Relaxed structures: Fm-3m Cu(111) on P-6m2 GaSe(0001)

9 cells of Cu(111) on 4 of GaSe(0001), with [01-1] along [11-20]; the film is strained by −0.7% and −0.7% in the plane and +0.4% along its normal. The learned potential PET-MAD placed the film on the substrate, for up to three pairs of terminations. DFT then relaxed up to 6 Å on each side of the interface, with the rest of the substrate held and the rest of the film rigid, and the same atoms of each slab alone.

The interface (Cu54Ga32Se32), relaxed in r2SCAN+rVV10:
118
Lattice="7.5196 0 0 -3.7598 6.5122 0 0 0 56" pbc="T T F"
Se -0.001 0.003 7.244
Se 3.759 0.003 7.244
Se -1.881 3.259 7.244
Se 1.879 3.259 7.244
Ga -0.002 2.173 8.406
Ga 3.758 2.173 8.406
Ga -1.882 5.429 8.406
Ga 1.878 5.429 8.406
Ga 0.001 2.171 10.846
Ga 3.761 2.171 10.846
Ga -1.879 5.427 10.846
Ga 1.881 5.427 10.846
Se 0 0 12.007
Se 3.76 0 12.007
Se -1.88 3.256 12.007
Se 1.88 3.256 12.007
Se 1.88 1.085 15.274
Se 5.64 1.085 15.274
Se 0 4.341 15.274
Se 3.76 4.341 15.274
Ga 0 0 16.432
Ga 3.76 0 16.432
Ga -1.88 3.256 16.432
Ga 1.88 3.256 16.432
Ga 0 0 18.864
Ga 3.76 0 18.864
Ga -1.88 3.256 18.864
Ga 1.88 3.256 18.864
Se 1.88 1.085 20.022
Se 5.64 1.085 20.022
Se 0 4.341 20.022
Se 3.76 4.341 20.022
Se 0 0 23.289
Se 3.76 0 23.289
Se -1.88 3.256 23.289
Se 1.88 3.256 23.289
Ga 0 2.171 24.447
Ga 3.76 2.171 24.447
Ga -1.88 5.427 24.447
Ga 1.88 5.427 24.447
Ga 0 2.171 26.878
Ga 3.76 2.171 26.878
Ga -1.88 5.427 26.878
Ga 1.88 5.427 26.878
Se 0 0 28.035
Se 3.76 0 28.035
Se -1.88 3.256 28.035
Se 1.88 3.256 28.035
Se 1.88 1.085 31.302
Se 5.64 1.085 31.302
Se 0 4.341 31.302
Se 3.76 4.341 31.302
Ga 3.755 6.51 32.449
Ga -1.88 3.255 32.462
Ga 1.88 3.261 32.455
Ga 0.005 6.51 32.451
Ga 5.638 3.249 34.907
Ga 1.877 3.275 34.895
Ga 0.023 6.494 34.886
Ga 3.732 6.494 34.883
Se 1.876 1.073 36.03
Se 5.639 1.082 36.14
Se -0.01 4.337 36.134
Se 3.765 4.338 36.132
Cu 1.845 0.897 38.483
Cu 4.345 5.224 38.547
Cu 4.358 0.895 38.581
Cu 6.848 0.895 38.57
Cu 0.587 3.068 38.587
Cu 3.1 3.067 38.592
Cu -0.657 5.225 38.552
Cu 1.842 5.233 38.624
Cu 5.604 3.062 38.655
Cu 0.592 1.613 40.59
Cu 3.088 1.614 40.596
Cu 5.602 1.611 40.65
Cu -0.661 3.792 40.642
Cu 1.841 3.784 40.627
Cu 4.344 3.793 40.644
Cu -1.921 5.962 40.569
Cu 0.582 5.96 40.617
Cu 3.101 5.96 40.614
Cu 0.59 0.17 42.663
Cu 3.088 0.169 42.663
Cu 5.598 0.166 42.677
Cu -0.663 2.34 42.679
Cu 1.838 2.337 42.668
Cu 4.339 2.338 42.68
Cu -1.92 4.52 42.676
Cu 0.587 4.515 42.677
Cu 3.09 4.514 42.678
Cu 1.842 0.892 44.736
Cu 4.349 0.892 44.736
Cu 6.856 0.892 44.736
Cu 0.589 3.062 44.736
Cu 3.096 3.062 44.736
Cu 5.602 3.062 44.736
Cu -0.664 5.233 44.736
Cu 1.842 5.233 44.736
Cu 4.349 5.233 44.736
Cu 0.593 1.607 46.777
Cu 3.1 1.607 46.777
Cu 5.606 1.607 46.777
Cu -0.66 3.778 46.777
Cu 1.846 3.778 46.777
Cu 4.353 3.778 46.777
Cu -1.913 5.949 46.777
Cu 0.593 5.949 46.777
Cu 3.1 5.949 46.777
Cu 0.593 0.161 48.816
Cu 3.1 0.161 48.816
Cu 5.606 0.161 48.816
Cu -0.66 2.332 48.816
Cu 1.846 2.332 48.816
Cu 4.353 2.332 48.816
Cu -1.913 4.502 48.816
Cu 0.593 4.502 48.816
Cu 3.1 4.502 48.816

The strained slab of Fm-3m Cu(111) alone (Cu54), relaxed in r2SCAN+rVV10:
54
Lattice="7.5196 0 0 -3.7598 6.5122 0 0 0 24" pbc="T T F"
Cu 1.841 0.888 6.866
Cu 4.347 0.888 6.866
Cu 6.854 0.888 6.866
Cu 0.588 3.059 6.866
Cu 3.094 3.059 6.866
Cu 5.601 3.059 6.866
Cu -0.666 5.23 6.866
Cu 1.841 5.23 6.865
Cu 4.347 5.23 6.866
Cu 0.586 1.613 8.908
Cu 3.092 1.614 8.908
Cu 5.599 1.613 8.908
Cu -0.667 3.784 8.908
Cu 1.839 3.784 8.908
Cu 4.346 3.784 8.908
Cu -1.921 5.955 8.908
Cu 0.586 5.955 8.908
Cu 3.092 5.955 8.908
Cu 0.583 0.169 10.964
Cu 3.089 0.169 10.964
Cu 5.596 0.169 10.964
Cu -0.67 2.34 10.964
Cu 1.836 2.34 10.964
Cu 4.343 2.34 10.964
Cu -1.924 4.511 10.964
Cu 0.583 4.511 10.964
Cu 3.09 4.51 10.964
Cu 1.842 0.89 13.021
Cu 4.348 0.89 13.021
Cu 6.855 0.89 13.021
Cu 0.588 3.061 13.021
Cu 3.095 3.061 13.021
Cu 5.601 3.061 13.021
Cu -0.665 5.232 13.021
Cu 1.842 5.232 13.021
Cu 4.348 5.232 13.021
Cu 0.592 1.606 15.062
Cu 3.099 1.606 15.062
Cu 5.606 1.606 15.062
Cu -0.661 3.777 15.062
Cu 1.846 3.777 15.062
Cu 4.352 3.777 15.062
Cu -1.914 5.947 15.062
Cu 0.592 5.947 15.062
Cu 3.099 5.947 15.062
Cu 0.592 0.16 17.1
Cu 3.099 0.16 17.1
Cu 5.605 0.16 17.1
Cu -0.661 2.33 17.1
Cu 1.846 2.33 17.1
Cu 4.352 2.33 17.1
Cu -1.914 4.501 17.1
Cu 0.592 4.501 17.1
Cu 3.099 4.501 17.1

The interface (Cu54Ga32Se32), relaxed in r2SCAN+rVV10:
118
Lattice="7.5196 0 0 -3.7598 6.5122 0 0 0 56" pbc="T T F"
Se 1.879 1.089 7.247
Se 5.638 1.089 7.247
Se -0.001 4.345 7.247
Se 3.759 4.345 7.247
Ga 3.757 0.003 8.409
Ga 7.517 0.003 8.409
Ga 1.877 3.259 8.409
Ga 5.637 3.259 8.409
Ga 0.001 0 10.85
Ga 3.761 0 10.85
Ga -1.879 3.256 10.85
Ga 1.881 3.256 10.85
Se 1.88 1.085 12.01
Se 5.64 1.085 12.01
Se 0 4.341 12.01
Se 3.76 4.341 12.01
Se 0 0 15.277
Se 3.76 0 15.277
Se -1.88 3.256 15.277
Se 1.88 3.256 15.277
Ga 0 2.171 16.435
Ga 3.76 2.171 16.435
Ga -1.88 5.427 16.435
Ga 1.88 5.427 16.435
Ga 0 2.171 18.866
Ga 3.76 2.171 18.866
Ga -1.88 5.427 18.866
Ga 1.88 5.427 18.866
Se 0 0 20.023
Se 3.76 0 20.023
Se -1.88 3.256 20.023
Se 1.88 3.256 20.023
Se 1.88 1.085 23.29
Se 5.64 1.085 23.29
Se 0 4.341 23.29
Se 3.76 4.341 23.29
Ga 0 0 24.448
Ga 3.76 0 24.448
Ga -1.88 3.256 24.448
Ga 1.88 3.256 24.448
Ga 0 0 26.88
Ga 3.76 0 26.88
Ga -1.88 3.256 26.88
Ga 1.88 3.256 26.88
Se 1.88 1.085 28.038
Se 5.64 1.085 28.038
Se 0 4.341 28.038
Se 3.76 4.341 28.038
Se 0 0 31.305
Se 3.76 0 31.305
Se -1.88 3.256 31.305
Se 1.88 3.256 31.305
Ga -0.004 2.168 32.456
Ga 3.764 2.168 32.459
Ga -1.88 5.426 32.471
Ga 1.88 5.432 32.459
Ga -0.032 2.157 34.888
Ga 3.778 2.157 34.895
Ga -1.887 5.429 34.914
Ga 1.873 5.457 34.895
Se 1.871 3.256 36.033
Se -0.002 0.003 36.148
Se -1.884 3.262 36.148
Se -0.012 6.51 36.15
Cu 1.808 3.204 38.486
Cu 0.547 1.02 38.56
Cu 3.066 1.023 38.571
Cu 5.566 1.032 38.641
Cu -0.713 3.204 38.562
Cu 4.323 3.204 38.581
Cu 0.549 5.384 38.572
Cu 3.065 5.381 38.585
Cu -1.952 5.374 38.671
Cu -0.693 1.761 40.62
Cu 1.804 1.759 40.572
Cu 4.307 1.758 40.627
Cu -1.955 3.918 40.648
Cu 0.554 3.925 40.575
Cu 3.052 3.923 40.586
Cu -3.214 6.102 40.65
Cu -0.693 6.101 40.647
Cu 1.806 6.092 40.629
Cu 1.802 0.32 42.671
Cu 4.31 0.314 42.676
Cu 6.812 0.315 42.675
Cu 0.555 2.485 42.655
Cu 3.05 2.484 42.657
Cu 5.562 2.479 42.674
Cu -0.7 4.649 42.672
Cu 1.799 4.648 42.659
Cu 4.3 4.65 42.673
Cu 0.551 1.034 44.724
Cu 3.058 1.034 44.724
Cu 5.564 1.034 44.724
Cu -0.702 3.204 44.724
Cu 1.804 3.204 44.724
Cu 4.311 3.204 44.724
Cu -1.955 5.375 44.724
Cu 0.551 5.375 44.724
Cu 3.058 5.375 44.724
Cu -0.698 1.749 46.765
Cu 1.808 1.749 46.765
Cu 4.315 1.749 46.765
Cu -1.952 3.92 46.765
Cu 0.555 3.92 46.765
Cu 3.062 3.92 46.765
Cu -3.205 6.091 46.765
Cu -0.698 6.091 46.765
Cu 1.808 6.091 46.765
Cu 1.808 0.303 48.803
Cu 4.315 0.303 48.803
Cu 6.821 0.303 48.803
Cu 0.555 2.474 48.803
Cu 3.062 2.474 48.803
Cu 5.568 2.474 48.803
Cu -0.698 4.644 48.803
Cu 1.808 4.644 48.803
Cu 4.315 4.644 48.803
